Relaxed structures: Ru(0001) on Ta2C(01−11) (anti-CdI2 structure)

The metal film is strained to fit the substrate, and the learned potential PET-MAD placed it. DFT then relaxed the substrate's upper half and the film's two nearest planes, with the rest of the film rigid.

The substrate's slab alone (16 C and 32 Ta atoms), relaxed in r2SCAN+rVV10:
48
Lattice="-4.6542 5.6171 0 -7.757 -5.6171 0 0 0 26.9126" pbc="T T F"
C -7.757 -3.072 5.5
C -4.654 -3.072 5.5
C -6.205 2.546 5.5
C -3.103 2.546 5.5
Ta -10.86 1.054 5.564
Ta -7.757 1.054 5.564
Ta -4.654 1.054 5.564
Ta -1.551 1.054 5.564
Ta -9.308 -1.593 5.847
Ta -6.206 -1.593 5.847
Ta -3.103 -1.593 5.847
Ta -4.654 4.025 5.847
Ta -7.757 -3.292 7.819
Ta -4.654 -3.292 7.819
Ta -6.206 2.325 7.819
Ta -3.103 2.325 7.819
C -9.308 -1.761 7.987
C -6.206 -1.761 7.987
C -3.103 -1.761 7.987
C -4.654 3.856 7.987
Ta -10.86 -0.232 8.175
Ta -7.757 -0.232 8.175
Ta -4.654 -0.232 8.175
Ta -1.551 -0.232 8.175
Ta -9.308 -2.004 10.16
Ta -6.206 -2.004 10.16
Ta -3.103 -2.004 10.16
Ta -4.654 3.613 10.16
C -10.86 -0.475 10.347
C -7.757 -0.475 10.347
C -4.654 -0.475 10.347
C -1.551 -0.475 10.347
Ta -7.757 -4.561 10.515
Ta -9.308 1.057 10.515
Ta -6.205 1.057 10.515
Ta -3.102 1.056 10.515
Ta -10.86 -0.644 12.488
Ta -7.757 -0.644 12.488
Ta -4.654 -0.644 12.488
Ta -1.551 -0.644 12.488
C -7.757 -4.781 12.835
Ta -9.309 -3.29 12.77
Ta -6.206 -3.29 12.77
C -9.309 0.836 12.835
C -6.206 0.836 12.835
C -3.103 0.836 12.835
Ta -7.757 2.327 12.77
Ta -4.654 2.328 12.77

The strained film alone (44 Ru atoms), relaxed in r2SCAN+rVV10:
44
Lattice="-4.6542 5.6171 0 -7.757 -5.6171 0 0 0 26.9126" pbc="T T F"
Ru -7.999 -3.807 15.071
Ru -3.626 -2.275 15.071
Ru -6.306 -1.765 15.071
Ru -8.986 -1.254 15.071
Ru -11.665 -0.743 15.071
Ru -1.934 -0.233 15.071
Ru -4.614 0.278 15.071
Ru -7.293 0.788 15.071
Ru -9.973 1.299 15.071
Ru -2.921 2.32 15.071
Ru -5.601 2.831 15.071
Ru -6.796 -4.818 17.118
Ru -5.103 -2.775 17.118
Ru -7.783 -2.265 17.118
Ru -10.463 -1.754 17.118
Ru -3.411 -0.733 17.118
Ru -6.091 -0.222 17.118
Ru -8.77 0.289 17.118
Ru -1.718 1.31 17.118
Ru -4.398 1.821 17.118
Ru -7.078 2.331 17.118
Ru -5.385 4.374 17.118
Ru -8.003 -3.805 19.241
Ru -3.631 -2.273 19.241
Ru -6.31 -1.762 19.241
Ru -8.99 -1.252 19.241
Ru -11.67 -0.741 19.241
Ru -1.938 -0.23 19.241
Ru -4.618 0.28 19.241
Ru -7.298 0.791 19.241
Ru -9.977 1.302 19.241
Ru -2.926 2.323 19.241
Ru -5.605 2.834 19.241
Ru -6.781 -4.826 21.369
Ru -5.088 -2.784 21.369
Ru -7.768 -2.273 21.369
Ru -10.448 -1.762 21.369
Ru -3.396 -0.741 21.369
Ru -6.075 -0.23 21.369
Ru -8.755 0.28 21.369
Ru -1.703 1.301 21.369
Ru -4.383 1.812 21.369
Ru -7.063 2.323 21.369
Ru -5.37 4.365 21.369
